Relaxed structures: P4/nmm Ba2OTe(001) on I41/a ZrGeO4(001)

1 cell of Ba2OTe(001) on 1 of ZrGeO4(001), with [010] along [100]; the film is strained by −3.4% and −3.4% in the plane and +1.5% along its normal. The learned potential PET-MAD placed the film on the substrate, for up to three pairs of terminations. DFT then relaxed up to 6 Å on each side of the interface, with the rest of the substrate held and the rest of the film rigid, and the same atoms of each slab alone.

The interface (8 Ba, 7 Ge, 32 O, 4 Te and 7 Zr atoms), relaxed in r2SCAN+rVV10:
58
Lattice="4.8685 0 0 0 4.8685 0 0 0 50.4" pbc="T T F"
O 1.043 1.234 6.724
O 3.822 3.633 6.724
Ge 0 4.867 7.458
Zr 2.433 2.433 7.685
O 3.622 0.885 8.396
O 1.246 3.982 8.395
O 1.318 1.591 9.425
O 3.55 3.276 9.425
Ge 0 2.434 10.25
Zr 2.434 4.867 10.24
O 4.026 1.128 11.101
O 0.843 3.741 11.1
O 1.594 1.137 12.023
O 3.275 3.732 12.023
Zr 0 0 12.891
Ge 2.434 2.434 12.891
O 3.732 1.594 13.759
O 1.137 3.275 13.759
O 1.137 0.84 14.661
O 3.732 4.028 14.661
Ge 2.434 0 15.529
Zr 0 2.434 15.529
O 3.275 1.297 16.397
O 1.594 3.571 16.397
O 0.84 1.297 17.299
O 4.028 3.571 17.299
Ge 0 0 18.167
Zr 2.434 2.434 18.167
O 3.571 0.84 19.035
O 1.297 4.028 19.035
O 3.57 3.278 19.948
O 1.295 1.587 19.953
Ge 4.864 2.43 20.813
Zr 2.429 4.865 20.811
O 3.989 1.152 21.667
O 0.871 3.709 21.668
O 1.515 1.113 22.629
O 3.344 3.739 22.61
Ge 2.439 2.427 23.4
Zr 4.859 4.851 23.493
O 3.618 1.48 24.302
O 1.262 3.379 24.302
Ba 2.249 2.263 26.758
Te 4.683 4.699 27.05
O 2.243 2.267 29.214
Ba 4.671 2.257 30.136
Ba 2.229 4.696 30.138
O 4.659 4.689 31.08
Te 2.226 2.255 33.155
Ba 4.66 4.689 33.535
Ba 2.224 2.255 36.858
Te 4.658 4.689 37.238
O 2.224 2.256 39.313
Ba 2.225 4.69 40.244
Ba 4.655 2.257 40.251
O 4.666 4.694 41.207
Te 2.234 2.259 43.242
Ba 4.67 4.693 43.605

The strained slab of P4/nmm Ba2OTe(001) alone (8 Ba, 4 O and 4 Te atoms), relaxed in r2SCAN+rVV10:
16
Lattice="4.8685 0 0 0 4.8685 0 0 0 30.24" pbc="T T F"
Ba 2.17 2.218 6.711
Te 4.603 4.652 7.071
O 2.17 2.22 9.11
Ba 4.604 2.219 10.07
Ba 2.17 4.654 10.069
O 4.604 4.652 11.004
Te 2.171 2.219 13.08
Ba 4.605 4.652 13.459
Ba 2.168 2.218 16.782
Te 4.603 4.652 17.162
O 2.169 2.219 19.237
Ba 4.599 2.22 20.176
Ba 2.17 4.653 20.169
O 4.611 4.657 21.132
Te 2.178 2.222 23.166
Ba 4.614 4.657 23.529
